Relaxed structures from a DFT study of Mg in place of Al at the 180° domain wall on (11-20) in wurtzite AlN

They can include metastable forms and reference structures, such as a clean host or a free molecule. Learned potentials proposed many of the starting structures, and made any amorphous part.

The defect with the wall at one place (Al119MgN120, charge -1), relaxed in r2SCAN+rVV10:
240
Lattice="9.9454 0 0 0 10.7515 0 -0.0003 2.6871 23.3518" pbc="T T T"
N 2.793 2.966 0.815
Al 4.708 2.979 0.821
N 7.766 2.967 0.814
Al 9.681 2.979 0.821
N 0.307 4.742 0.815
Al 2.222 4.73 0.822
N 5.279 4.742 0.815
Al 7.194 4.73 0.821
N 2.793 8.342 0.815
N 7.765 8.342 0.816
Al 4.708 8.354 0.822
Al 9.681 8.355 0.822
N 0.307 10.118 0.811
Al 2.222 10.105 0.82
N 5.279 10.118 0.814
Al 7.194 10.106 0.821
N 2.804 0.274 2.343
Al 4.694 0.273 2.343
N 7.776 0.275 2.343
Al 9.666 0.273 2.338
N 0.317 2.059 2.343
Al 2.208 2.06 2.343
N 5.29 2.058 2.345
Al 7.18 2.06 2.342
N 2.804 5.65 2.345
Al 4.694 5.648 2.344
Al 9.667 5.649 2.342
N 7.776 5.65 2.345
N 0.317 7.433 2.344
Al 2.208 7.435 2.344
N 5.29 7.434 2.346
Al 7.18 7.436 2.344
N 2.799 2.958 3.892
Al 4.696 2.958 3.901
N 7.771 2.958 3.891
Al 9.669 2.959 3.898
Al 2.21 4.749 3.9
Al 7.183 4.75 3.9
N 0.312 4.75 3.89
N 5.285 4.75 3.894
N 2.799 8.333 3.893
Al 4.697 8.334 3.901
N 7.772 8.333 3.893
Al 9.67 8.334 3.898
N 0.313 10.125 3.881
Al 2.21 10.125 3.898
N 5.285 10.126 3.892
Al 7.182 10.125 3.898
N 0.313 2.061 5.438
N 5.285 2.062 5.444
Al 7.183 2.062 5.448
N 2.799 5.646 5.444
N 7.771 5.646 5.444
Al 9.67 5.644 5.449
N 0.313 7.435 5.439
N 5.286 7.437 5.446
N 2.802 11.022 5.44
N 7.77 11.023 5.44
Al 9.669 11.022 5.436
Al 2.211 2.06 5.451
Al 4.697 5.645 5.452
Al 2.21 7.438 5.451
Al 7.185 7.439 5.452
Al 4.698 11.02 5.452
N 2.798 2.956 6.996
Al 4.694 2.956 7.003
N 7.772 2.957 6.991
Al 9.67 2.952 7
N 0.312 4.743 6.988
Al 2.209 4.746 7.001
N 5.285 4.749 6.997
Al 7.182 4.747 7
N 2.8 8.332 6.994
Al 4.697 8.336 7.003
N 7.775 8.334 6.996
Al 9.675 8.337 6.999
N 0.314 10.127 6.962
Al 2.209 10.127 7
N 5.289 10.125 6.995
Al 7.187 10.126 7.002
N 0.316 2.062 8.545
N 5.289 2.058 8.545
N 2.806 5.646 8.543
N 7.774 5.649 8.543
Al 9.666 5.643 8.546
N 0.318 7.411 8.526
N 5.293 7.434 8.545
N 2.814 11.025 8.536
N 7.779 11.026 8.542
Al 9.677 11.012 8.541
Al 2.208 2.053 8.563
Al 7.18 2.057 8.553
Al 4.694 5.651 8.557
Al 2.206 7.433 8.556
Al 7.184 7.438 8.558
Al 4.697 11.021 8.562
N 0.337 10.052 9.966
N 2.803 2.969 10.077
Al 4.716 2.981 10.082
N 7.744 2.971 10.065
Al 9.67 2.994 10.083
Al 2.22 4.728 10.077
Al 7.192 4.732 10.076
N 0.308 4.758 10.07
N 5.277 4.751 10.082
N 2.806 8.329 10.073
N 7.767 8.334 10.083
Al 9.691 8.342 10.062
Al 4.713 8.357 10.081
Al 2.208 10.101 10.079
N 5.303 10.115 10.077
Al 7.217 10.111 10.09
Al 2.896 2.023 11.713
N 4.828 2.071 11.715
Al 7.878 2.063 11.726
N 9.748 2.186 11.723
N 2.325 5.649 11.714
Al 0.407 5.663 11.723
Al 5.384 5.669 11.723
N 7.3 5.65 11.716
Al 2.892 7.419 11.716
N 4.811 7.43 11.718
Al 7.875 7.418 11.723
N 9.787 7.428 11.717
Mg 0.343 11.034 11.723
N 2.445 11.005 11.68
Al 5.363 11.041 11.721
N 7.305 11.035 11.729
Al 0.422 2.971 13.24
N 2.321 2.96 13.25
Al 5.394 2.963 13.245
Al 2.909 4.743 13.241
Al 7.889 4.747 13.247
Al 5.395 8.333 13.247
Al 2.91 10.123 13.224
N 7.277 2.97 13.266
N 4.799 4.752 13.252
N 9.778 4.767 13.269
Al 0.416 8.333 13.262
N 2.316 8.327 13.252
N 7.277 8.322 13.254
N 4.813 10.115 13.266
Al 7.884 10.115 13.267
N 9.728 10.052 13.377
Al 2.901 2.056 14.795
N 4.799 2.064 14.805
Al 7.882 2.06 14.8
N 9.779 2.062 14.809
Al 0.425 5.643 14.812
N 2.323 5.641 14.806
Al 5.393 5.646 14.801
N 7.289 5.644 14.807
Al 2.905 7.436 14.798
N 4.802 7.435 14.808
Al 7.885 7.435 14.8
N 9.779 7.417 14.824
Al 0.414 11.007 14.811
N 2.32 11.017 14.802
Al 5.389 11.022 14.805
N 7.277 11.028 14.821
Al 5.394 2.955 16.348
Al 2.908 4.746 16.349
Al 5.394 8.335 16.349
Al 2.904 10.126 16.347
Al 0.42 2.952 16.351
N 2.319 2.956 16.358
N 7.291 2.958 16.36
N 4.806 4.748 16.358
Al 7.881 4.748 16.35
N 9.778 4.743 16.366
Al 0.417 8.336 16.353
N 2.317 8.332 16.357
N 7.292 8.335 16.357
N 4.801 10.124 16.363
Al 7.884 10.129 16.353
N 9.779 10.126 16.39
Al 2.908 2.061 17.902
N 4.806 2.061 17.909
Al 7.88 2.061 17.904
N 9.778 2.061 17.915
Al 0.421 5.644 17.905
N 2.32 5.645 17.908
Al 5.394 5.645 17.902
N 7.292 5.646 17.909
Al 2.907 7.438 17.901
N 4.806 7.436 17.908
Al 7.881 7.439 17.902
N 9.778 7.435 17.914
Al 0.423 11.022 17.916
N 2.321 11.022 17.912
Al 5.393 11.02 17.904
N 7.289 11.022 17.914
Al 0.422 2.959 19.454
N 2.32 2.958 19.46
Al 5.395 2.958 19.452
N 7.292 2.958 19.461
Al 2.909 4.749 19.452
Al 7.881 4.749 19.452
N 4.806 4.75 19.459
N 9.779 4.75 19.462
Al 0.422 8.334 19.455
N 2.32 8.333 19.46
Al 5.395 8.334 19.452
N 7.292 8.333 19.46
Al 2.909 10.125 19.453
N 4.806 10.125 19.462
Al 7.881 10.125 19.455
N 9.779 10.125 19.471
Al 0.425 5.649 21.01
N 2.315 5.65 21.007
Al 5.397 5.648 21.009
N 7.288 5.65 21.007
Al 2.911 7.435 21.009
N 4.801 7.433 21.008
Al 7.884 7.435 21.01
N 9.774 7.433 21.01
Al 0.425 11.024 21.015
N 2.316 11.025 21.009
Al 5.397 11.024 21.011
N 7.287 11.026 21.01
Al 2.911 12.811 21.009
N 4.802 12.809 21.007
Al 7.884 12.811 21.01
N 9.774 12.81 21.009
Al 0.411 2.979 22.531
N 2.326 2.966 22.537
Al 5.383 2.978 22.531
N 7.298 2.966 22.538
Al 2.897 4.729 22.531
N 4.812 4.742 22.538
Al 7.869 4.729 22.531
N 9.784 4.742 22.538
N 2.326 8.341 22.538
N 7.298 8.341 22.538
Al 0.41 8.354 22.532
Al 5.383 8.354 22.532
Al 2.897 10.105 22.532
N 4.812 10.117 22.539
Al 7.869 10.105 22.533
N 9.784 10.117 22.541

The defect with the wall at one place (Al119MgN120, charge -1), relaxed in r2SCAN+rVV10:
240
Lattice="9.9454 0 0 0 10.7515 0 -0.0003 2.6871 23.3518" pbc="T T T"
N 2.802 2.966 0.816
Al 4.717 2.979 0.823
N 7.774 2.966 0.817
Al 9.689 2.979 0.823
N 0.316 4.742 0.817
Al 2.231 4.73 0.824
N 5.288 4.742 0.817
Al 7.203 4.73 0.824
N 2.802 8.342 0.818
N 7.774 8.342 0.818
Al 4.717 8.354 0.824
Al 9.689 8.355 0.824
N 0.316 10.118 0.814
Al 2.231 10.105 0.822
N 5.288 10.118 0.816
Al 7.202 10.105 0.823
N 2.813 0.275 2.345
Al 4.703 0.273 2.344
N 7.784 0.274 2.346
Al 9.675 0.273 2.34
N 0.326 2.059 2.345
Al 2.216 2.06 2.344
N 5.298 2.058 2.347
Al 7.189 2.06 2.345
Al 4.703 5.648 2.346
N 7.785 5.65 2.348
Al 9.675 5.649 2.344
N 2.812 5.65 2.347
N 0.326 7.434 2.346
Al 2.216 7.436 2.346
N 5.298 7.434 2.348
Al 7.189 7.435 2.346
N 2.808 2.958 3.893
Al 4.705 2.958 3.902
N 7.78 2.958 3.894
Al 9.678 2.96 3.9
Al 2.219 4.75 3.902
Al 7.191 4.749 3.902
N 0.321 4.751 3.892
N 5.294 4.75 3.895
N 2.808 8.333 3.895
Al 4.705 8.334 3.903
N 7.78 8.333 3.895
Al 9.678 8.335 3.901
N 0.321 10.126 3.884
Al 2.219 10.126 3.899
N 5.294 10.125 3.892
Al 7.191 10.125 3.901
N 0.322 2.062 5.439
N 5.295 2.062 5.446
N 2.808 5.647 5.446
N 7.78 5.645 5.447
Al 9.679 5.645 5.45
N 0.322 7.435 5.441
N 5.294 7.437 5.447
N 2.811 11.023 5.44
N 7.779 11.022 5.443
Al 9.677 11.022 5.438
Al 2.22 2.062 5.451
Al 7.192 2.061 5.453
Al 4.705 5.645 5.453
Al 2.219 7.439 5.453
Al 7.193 7.438 5.454
Al 4.707 11.021 5.451
N 2.809 2.959 6.994
Al 4.706 2.955 7.007
N 7.781 2.956 6.997
Al 9.68 2.952 7.003
N 0.322 4.743 6.989
Al 2.219 4.748 7.004
N 5.294 4.748 6.997
Al 7.191 4.746 7.005
N 2.808 8.335 6.997
Al 4.707 8.335 7.006
N 7.783 8.333 6.997
Al 9.683 8.336 7.002
N 0.321 10.127 6.965
Al 2.216 10.129 7.001
N 5.299 10.124 6.992
Al 7.196 10.126 7.008
N 0.321 2.063 8.545
N 5.301 2.064 8.55
N 2.811 5.645 8.547
N 7.776 5.641 8.549
Al 9.674 5.643 8.542
N 0.321 7.417 8.53
N 5.298 7.436 8.547
N 2.822 11.028 8.534
Al 9.686 11.007 8.544
Al 2.218 2.061 8.555
Al 7.199 2.057 8.56
Al 4.707 5.647 8.554
Al 2.215 7.436 8.554
Al 7.195 7.436 8.556
Al 4.711 11.023 8.55
N 7.779 11.017 8.553
N 0.371 10.052 9.978
N 2.823 2.971 10.088
Al 4.705 2.963 10.109
N 7.779 2.96 10.105
Al 9.678 2.972 10.114
Al 2.211 4.748 10.107
Al 7.191 4.744 10.114
N 0.322 4.767 10.085
N 5.301 4.752 10.102
N 2.823 8.322 10.101
Al 4.705 8.333 10.108
N 7.784 8.327 10.103
Al 9.684 8.333 10.093
Al 2.216 10.115 10.088
N 5.287 10.115 10.089
Al 7.19 10.123 10.131
Al 7.203 2.023 11.642
Al 2.222 2.063 11.628
N 5.271 2.071 11.64
N 0.352 2.186 11.632
N 7.774 5.649 11.641
N 2.8 5.65 11.638
Al 4.716 5.669 11.632
Al 9.692 5.664 11.632
N 0.312 7.428 11.639
Al 2.224 7.418 11.632
N 5.289 7.43 11.637
Al 7.207 7.419 11.639
N 2.794 11.035 11.626
Al 4.736 11.041 11.634
Mg 9.757 11.035 11.633
N 7.654 11.005 11.675
Al 0.43 2.994 13.272
N 2.356 2.971 13.29
Al 5.383 2.981 13.273
N 7.297 2.969 13.278
Al 2.908 4.732 13.279
Al 7.879 4.728 13.278
N 4.822 4.752 13.273
N 9.791 4.758 13.286
Al 0.409 8.342 13.294
N 2.332 8.334 13.272
N 7.293 8.329 13.282
Al 5.387 8.357 13.274
Al 2.883 10.111 13.265
N 4.797 10.115 13.278
Al 7.891 10.101 13.276
N 9.762 10.053 13.389
Al 2.92 2.057 14.802
N 4.81 2.058 14.81
Al 7.892 2.053 14.792
N 9.784 2.062 14.81
Al 0.434 5.643 14.809
N 2.326 5.649 14.813
N 7.294 5.646 14.813
Al 5.406 5.651 14.798
Al 2.916 7.438 14.797
N 4.806 7.434 14.81
Al 7.893 7.433 14.799
N 9.782 7.411 14.829
Al 0.422 11.012 14.814
N 2.321 11.026 14.814
Al 5.402 11.021 14.793
N 7.286 11.025 14.819
Al 0.429 2.952 16.355
N 2.328 2.957 16.365
Al 5.406 2.956 16.352
N 7.302 2.956 16.36
Al 2.917 4.747 16.355
N 4.815 4.749 16.358
Al 7.89 4.746 16.354
N 9.788 4.743 16.367
Al 0.425 8.336 16.357
N 2.325 8.333 16.36
Al 5.403 8.335 16.352
N 7.3 8.332 16.361
Al 2.913 10.126 16.353
N 4.811 10.125 16.36
Al 7.89 10.127 16.355
N 9.786 10.127 16.393
Al 2.917 2.062 17.907
N 4.815 2.061 17.911
Al 7.889 2.06 17.904
N 9.787 2.061 17.917
Al 0.43 5.644 17.907
N 2.329 5.646 17.911
Al 5.403 5.645 17.903
N 7.301 5.645 17.911
Al 2.915 7.439 17.903
N 4.813 7.436 17.91
Al 7.889 7.438 17.905
N 9.787 7.434 17.916
Al 0.431 11.021 17.919
N 2.33 11.022 17.916
Al 5.402 11.02 17.904
N 7.298 11.021 17.916
Al 0.431 2.959 19.457
N 2.329 2.958 19.464
Al 5.404 2.958 19.454
N 7.301 2.957 19.462
Al 2.917 4.749 19.455
N 4.815 4.75 19.461
Al 7.89 4.748 19.455
N 9.787 4.75 19.465
Al 0.43 8.334 19.457
N 2.328 8.333 19.462
Al 5.403 8.333 19.454
N 7.301 8.332 19.463
Al 2.918 10.124 19.457
N 4.815 10.125 19.463
Al 7.89 10.124 19.457
N 9.787 10.125 19.474
Al 0.433 5.648 21.013
N 2.324 5.65 21.01
Al 5.406 5.648 21.011
N 7.296 5.649 21.009
Al 2.92 7.435 21.012
N 4.81 7.433 21.009
Al 7.892 7.435 21.012
N 9.783 7.433 21.012
Al 0.434 11.024 21.017
N 2.324 11.025 21.012
Al 5.406 11.023 21.012
N 7.296 11.025 21.012
Al 2.92 12.811 21.012
N 4.81 12.809 21.009
Al 7.892 12.81 21.012
N 9.783 12.809 21.011
Al 0.419 2.979 22.533
N 2.335 2.966 22.54
Al 5.392 2.978 22.533
N 7.306 2.966 22.54
Al 2.906 4.729 22.533
N 4.821 4.742 22.54
Al 7.878 4.729 22.533
N 9.793 4.742 22.54
N 2.334 8.341 22.54
N 7.306 8.341 22.541
Al 0.419 8.354 22.534
Al 5.392 8.353 22.533
Al 2.906 10.104 22.535
N 4.821 10.117 22.541
Al 7.878 10.105 22.535
N 9.793 10.117 22.544

The defect with the wall at one place (Al119MgN120, charge -1), relaxed in r2SCAN+rVV10:
240
Lattice="9.9454 0 0 0 10.7515 0 -0.0003 2.6871 23.3518" pbc="T T T"
N 2.802 2.967 0.817
Al 4.717 2.979 0.824
N 7.774 2.967 0.817
Al 9.689 2.98 0.823
N 0.316 4.743 0.817
Al 2.231 4.73 0.824
N 5.288 4.743 0.818
Al 7.203 4.73 0.824
N 2.802 8.342 0.819
N 7.774 8.342 0.818
Al 4.717 8.355 0.825
Al 9.689 8.355 0.824
N 0.315 10.118 0.814
Al 2.23 10.106 0.823
N 5.288 10.118 0.816
Al 7.203 10.106 0.823
N 2.812 0.275 2.346
Al 4.702 0.273 2.345
N 7.784 0.275 2.346
Al 9.675 0.273 2.341
N 0.326 2.059 2.346
Al 2.216 2.06 2.346
N 5.298 2.059 2.348
Al 7.189 2.06 2.346
Al 4.703 5.649 2.347
Al 9.675 5.649 2.345
N 2.812 5.65 2.348
N 7.785 5.65 2.348
N 0.326 7.434 2.347
Al 2.216 7.436 2.347
N 5.298 7.434 2.349
Al 7.189 7.436 2.346
N 2.808 2.958 3.895
Al 4.705 2.958 3.904
N 7.78 2.958 3.895
Al 9.678 2.959 3.901
Al 2.219 4.75 3.904
Al 7.192 4.75 3.903
N 0.321 4.751 3.893
N 5.294 4.75 3.896
N 2.808 8.333 3.896
Al 4.705 8.334 3.904
N 7.78 8.333 3.896
Al 9.678 8.335 3.902
N 0.321 10.126 3.886
Al 2.219 10.126 3.902
N 5.294 10.126 3.894
Al 7.191 10.125 3.901
N 0.322 2.062 5.442
N 5.295 2.062 5.447
N 2.808 5.646 5.447
N 7.78 5.645 5.447
N 0.322 7.435 5.442
N 5.294 7.437 5.448
N 2.81 11.022 5.443
N 7.779 11.023 5.442
Al 9.677 11.022 5.441
Al 2.22 2.061 5.453
Al 7.192 2.062 5.454
Al 4.706 5.645 5.454
Al 9.679 5.644 5.452
Al 2.219 7.439 5.455
Al 7.193 7.438 5.454
Al 4.707 11.02 5.452
N 2.809 2.957 6.997
Al 4.707 2.955 7.008
N 7.781 2.956 6.997
Al 9.68 2.952 7.006
N 0.322 4.743 6.991
Al 2.219 4.747 7.006
N 5.295 4.747 6.998
Al 7.192 4.746 7.005
N 2.808 8.334 6.999
Al 4.706 8.335 7.007
N 7.783 8.333 6.997
Al 9.682 8.336 7.003
N 0.321 10.127 6.968
Al 2.216 10.128 7.005
N 5.298 10.124 6.994
Al 7.196 10.126 7.005
N 0.321 2.062 8.548
N 2.812 5.644 8.548
N 7.778 5.643 8.548
Al 9.676 5.642 8.547
N 0.321 7.418 8.532
N 5.298 7.434 8.547
N 2.82 11.027 8.54
N 7.78 11.019 8.547
Al 2.219 2.06 8.56
N 5.302 2.062 8.551
Al 7.201 2.058 8.562
Al 4.707 5.645 8.557
Al 2.215 7.436 8.558
Al 7.195 7.438 8.557
Al 4.708 11.021 8.554
Al 9.687 11.006 8.55
N 0.365 10.059 9.992
N 2.819 2.962 10.095
Al 4.707 2.961 10.105
N 7.779 2.959 10.106
Al 9.686 2.967 10.117
Al 2.215 4.747 10.104
Al 7.195 4.747 10.107
N 0.32 4.769 10.092
N 5.297 4.755 10.105
N 2.818 8.317 10.105
Al 4.706 8.329 10.105
N 7.779 8.326 10.103
Al 9.686 8.333 10.091
Al 2.215 10.117 10.095
N 5.277 10.117 10.094
Al 7.185 10.127 10.115
Al 7.181 2.047 11.664
Al 2.212 2.071 11.666
N 5.281 2.073 11.658
N 0.368 2.186 11.658
N 2.809 5.645 11.658
Al 4.701 5.649 11.662
N 7.786 5.646 11.658
Al 9.679 5.648 11.662
N 0.322 7.432 11.658
Al 2.212 7.435 11.662
N 5.303 7.431 11.657
Al 7.195 7.436 11.662
N 2.805 11.022 11.66
Al 4.711 11.023 11.665
N 7.66 11.02 11.658
Mg 9.694 11.021 11.666
N 2.813 2.976 13.203
Al 4.718 2.984 13.186
N 7.769 2.965 13.197
Al 9.694 2.988 13.18
Al 2.221 4.729 13.187
N 5.29 4.749 13.192
Al 7.206 4.728 13.185
N 0.307 4.763 13.209
N 2.815 8.327 13.189
Al 4.718 8.349 13.185
N 7.763 8.331 13.2
Al 9.688 8.347 13.201
Al 2.219 10.094 13.198
N 5.265 10.112 13.21
Al 7.191 10.105 13.179
N 0.351 10.045 13.305
Al 2.912 2.048 14.828
Al 7.88 2.034 14.821
N 4.828 2.059 14.829
N 9.793 2.051 14.829
N 7.301 5.647 14.831
Al 0.415 5.666 14.838
N 2.333 5.654 14.832
Al 5.389 5.664 14.827
Al 2.904 7.418 14.824
N 4.821 7.427 14.832
Al 7.87 7.412 14.83
N 9.775 7.413 14.846
Al 0.431 11.03 14.842
N 2.357 11.042 14.842
Al 5.382 11.04 14.829
N 7.296 11.025 14.833
Al 0.432 2.955 16.347
Al 5.41 2.959 16.349
Al 2.919 4.748 16.35
Al 7.893 4.743 16.349
Al 0.428 8.34 16.345
Al 7.892 10.124 16.349
N 2.324 2.964 16.364
N 7.299 2.958 16.361
N 4.81 4.745 16.362
N 9.782 4.74 16.368
N 2.321 8.339 16.358
Al 5.405 8.336 16.35
N 7.294 8.336 16.364
Al 2.921 10.127 16.353
N 4.811 10.12 16.37
N 9.78 10.124 16.385
Al 2.916 2.062 17.906
N 4.815 2.062 17.91
Al 7.891 2.06 17.906
N 9.788 2.062 17.914
Al 0.429 5.646 17.907
N 2.328 5.647 17.91
Al 5.403 5.646 17.905
N 7.3 5.645 17.909
Al 2.914 7.439 17.904
N 4.812 7.437 17.911
Al 7.891 7.437 17.906
N 9.788 7.438 17.912
Al 0.43 11.022 17.916
N 2.329 11.022 17.917
Al 5.404 11.022 17.909
N 7.3 11.021 17.914
Al 0.431 2.959 19.455
N 2.329 2.959 19.463
Al 5.403 2.958 19.454
N 7.301 2.958 19.462
Al 7.889 4.749 19.454
Al 2.917 4.75 19.454
N 4.815 4.75 19.462
N 9.787 4.751 19.464
Al 0.43 8.334 19.455
N 2.328 8.334 19.462
Al 5.403 8.334 19.454
N 7.3 8.333 19.462
Al 2.917 10.126 19.457
N 4.815 10.126 19.465
Al 7.889 10.125 19.456
N 9.787 10.125 19.471
Al 0.433 5.649 21.012
Al 5.406 5.648 21.012
N 7.296 5.65 21.009
N 2.324 5.65 21.01
Al 2.919 7.436 21.012
N 4.81 7.434 21.01
Al 7.892 7.435 21.012
N 9.783 7.434 21.011
Al 0.433 11.024 21.016
N 2.324 11.026 21.013
Al 5.406 11.024 21.014
N 7.296 11.026 21.012
Al 2.92 12.812 21.012
N 4.81 12.81 21.009
Al 7.892 12.811 21.012
N 9.783 12.81 21.01
Al 0.419 2.979 22.533
N 2.334 2.966 22.54
Al 5.391 2.979 22.533
N 7.306 2.966 22.54
Al 2.906 4.73 22.534
N 4.821 4.742 22.54
Al 7.878 4.729 22.533
N 9.793 4.742 22.54
N 2.334 8.342 22.541
N 7.306 8.341 22.541
Al 0.419 8.354 22.534
Al 5.391 8.354 22.534
Al 2.906 10.105 22.535
N 4.82 10.118 22.542
Al 7.878 10.105 22.535
N 9.793 10.117 22.543

The defect with the wall at one place (Al119MgN120, charge -1), relaxed in r2SCAN+rVV10:
240
Lattice="9.9454 0 0 0 10.7515 0 -0.0003 2.6871 23.3518" pbc="T T T"
N 2.801 2.967 0.817
Al 4.716 2.979 0.824
N 7.773 2.967 0.817
Al 9.688 2.98 0.823
N 0.315 4.743 0.817
Al 2.23 4.73 0.824
N 5.287 4.742 0.818
Al 7.202 4.73 0.824
N 2.801 8.342 0.818
N 7.773 8.342 0.818
Al 4.716 8.354 0.825
Al 9.688 8.355 0.825
N 0.314 10.118 0.814
Al 2.229 10.106 0.823
N 5.287 10.118 0.816
Al 7.201 10.106 0.823
N 2.812 0.275 2.346
Al 4.702 0.273 2.345
N 7.784 0.275 2.346
Al 9.675 0.274 2.341
N 0.325 2.059 2.346
Al 2.216 2.06 2.345
N 5.298 2.059 2.348
Al 7.189 2.06 2.346
Al 4.702 5.649 2.347
Al 9.675 5.649 2.345
N 2.812 5.65 2.348
N 7.784 5.65 2.348
N 0.325 7.434 2.347
Al 2.216 7.436 2.347
N 5.298 7.434 2.348
Al 7.188 7.436 2.347
N 2.808 2.958 3.895
Al 4.705 2.958 3.904
N 7.78 2.958 3.895
Al 9.678 2.96 3.901
Al 2.219 4.75 3.904
Al 7.192 4.75 3.903
N 0.322 4.751 3.893
N 5.294 4.751 3.896
N 2.808 8.334 3.896
Al 4.705 8.334 3.904
N 7.78 8.333 3.896
Al 9.679 8.335 3.902
N 0.322 10.126 3.886
Al 2.219 10.126 3.901
N 5.294 10.126 3.893
Al 7.191 10.125 3.901
N 0.323 2.062 5.442
N 5.296 2.062 5.447
N 2.809 5.646 5.447
N 7.781 5.646 5.447
N 0.323 7.436 5.443
N 5.295 7.437 5.448
N 2.811 11.022 5.443
N 7.78 11.023 5.442
Al 9.678 11.023 5.441
Al 2.221 2.061 5.453
Al 7.193 2.062 5.454
Al 4.707 5.645 5.455
Al 9.68 5.645 5.452
Al 2.22 7.439 5.455
Al 7.194 7.439 5.455
Al 4.708 11.021 5.452
N 2.811 2.958 6.997
Al 4.708 2.955 7.008
N 7.783 2.957 6.997
Al 9.681 2.952 7.006
N 0.324 4.744 6.991
Al 2.221 4.748 7.006
N 5.296 4.748 6.998
Al 7.194 4.747 7.006
N 2.81 8.335 7
Al 4.708 8.335 7.007
N 7.784 8.333 6.997
Al 9.684 8.336 7.003
N 0.323 10.127 6.968
Al 2.218 10.129 7.005
N 5.3 10.124 6.994
Al 7.198 10.127 7.006
N 0.323 2.062 8.549
N 2.814 5.644 8.549
N 7.78 5.643 8.548
Al 9.679 5.643 8.547
N 0.323 7.418 8.533
N 5.3 7.434 8.548
N 2.822 11.027 8.54
N 7.783 11.019 8.547
Al 9.69 11.007 8.55
Al 2.221 2.06 8.559
N 5.304 2.063 8.551
Al 7.203 2.058 8.562
Al 4.71 5.646 8.557
Al 2.218 7.436 8.559
Al 7.198 7.438 8.558
Al 4.71 11.021 8.553
N 0.369 10.059 9.991
N 2.822 2.964 10.094
Al 4.71 2.96 10.107
N 7.783 2.961 10.105
Al 9.69 2.968 10.119
Al 2.219 4.748 10.107
Al 7.199 4.749 10.11
N 0.324 4.77 10.091
N 5.301 4.755 10.105
N 2.822 8.317 10.106
Al 4.71 8.328 10.108
N 7.783 8.328 10.102
Al 9.691 8.333 10.093
Al 2.219 10.117 10.097
N 5.281 10.116 10.092
Al 7.188 10.128 10.117
Al 2.218 2.074 11.659
N 5.28 2.078 11.661
Al 7.187 2.05 11.659
N 0.368 2.19 11.661
N 2.81 5.64 11.661
Al 4.709 5.646 11.659
N 7.786 5.643 11.662
Al 9.686 5.647 11.659
N 0.323 7.438 11.662
Al 2.219 7.437 11.659
N 5.303 7.435 11.662
Al 7.203 7.44 11.659
N 2.807 11.019 11.661
Al 4.72 11.02 11.659
N 7.657 11.018 11.662
Mg 9.703 11.017 11.662
N 2.823 2.968 13.226
Al 4.705 2.963 13.217
N 7.786 2.964 13.214
Al 9.685 2.969 13.205
Al 2.214 4.746 13.218
Al 7.194 4.745 13.215
N 0.325 4.765 13.228
N 5.303 4.75 13.213
N 2.823 8.321 13.215
Al 4.705 8.331 13.217
N 7.785 8.331 13.218
Al 9.685 8.335 13.234
Al 2.216 10.115 13.23
N 5.283 10.112 13.227
Al 7.182 10.125 13.209
N 0.373 10.054 13.334
Al 2.225 2.041 14.734
Al 7.213 2.038 14.733
N 5.297 2.055 14.746
N 2.805 5.654 14.749
Al 4.718 5.665 14.737
Al 9.683 5.66 14.747
Al 2.222 7.415 14.736
Al 7.205 7.416 14.738
Al 4.721 11.043 14.74
Al 9.695 11.026 14.748
N 0.309 2.054 14.751
N 7.767 5.649 14.753
N 0.311 7.409 14.768
N 5.29 7.426 14.751
N 2.818 11.04 14.756
N 7.769 11.023 14.755
Al 0.413 2.973 16.378
N 2.328 2.967 16.381
Al 5.392 2.974 16.375
N 7.305 2.962 16.382
Al 2.903 4.728 16.376
N 4.819 4.738 16.38
Al 7.871 4.725 16.381
N 9.784 4.735 16.388
N 2.33 8.346 16.378
N 7.303 8.339 16.383
Al 0.413 8.358 16.378
Al 5.389 8.353 16.378
Al 2.904 10.11 16.377
N 4.82 10.116 16.386
Al 7.872 10.106 16.383
N 9.778 10.117 16.408
Al 2.915 2.06 17.899
Al 0.429 5.647 17.901
Al 5.401 5.647 17.9
N 7.292 5.649 17.913
N 2.321 5.65 17.909
Al 2.914 7.438 17.897
N 4.805 7.433 17.911
Al 7.89 7.435 17.901
N 9.78 7.432 17.915
Al 0.428 11.023 17.911
N 2.321 11.026 17.915
Al 5.401 11.023 17.904
N 7.29 11.026 17.918
N 4.806 12.81 17.91
Al 7.889 12.809 17.903
N 9.779 12.809 17.917
Al 0.428 2.959 19.457
N 2.326 2.958 19.461
Al 5.4 2.958 19.454
N 7.297 2.957 19.462
Al 2.913 4.75 19.454
Al 7.887 4.748 19.456
N 4.811 4.751 19.46
N 9.785 4.751 19.462
Al 0.427 8.334 19.457
N 2.325 8.332 19.46
Al 5.4 8.334 19.455
N 7.298 8.332 19.462
Al 2.914 10.125 19.457
N 4.811 10.126 19.464
Al 7.887 10.124 19.458
N 9.784 10.126 19.47
Al 0.43 5.648 21.011
N 2.321 5.65 21.009
Al 5.403 5.648 21.01
N 7.293 5.65 21.01
Al 2.916 7.436 21.01
N 4.807 7.433 21.009
Al 7.889 7.435 21.011
N 9.78 7.433 21.011
Al 0.43 11.024 21.015
N 2.321 11.026 21.011
Al 5.403 11.023 21.012
N 7.293 11.026 21.012
Al 2.917 12.812 21.011
N 4.807 12.809 21.009
Al 7.889 12.811 21.011
N 9.78 12.81 21.01
Al 0.417 2.979 22.533
N 2.333 2.966 22.539
Al 5.389 2.978 22.533
N 7.304 2.966 22.54
Al 2.904 4.73 22.533
N 4.819 4.742 22.54
Al 7.876 4.729 22.534
N 9.791 4.742 22.54
N 2.332 8.342 22.54
N 7.304 8.341 22.541
Al 0.417 8.354 22.534
Al 5.389 8.354 22.534
Al 2.904 10.105 22.535
N 4.818 10.117 22.541
Al 7.876 10.105 22.535
N 9.791 10.117 22.543
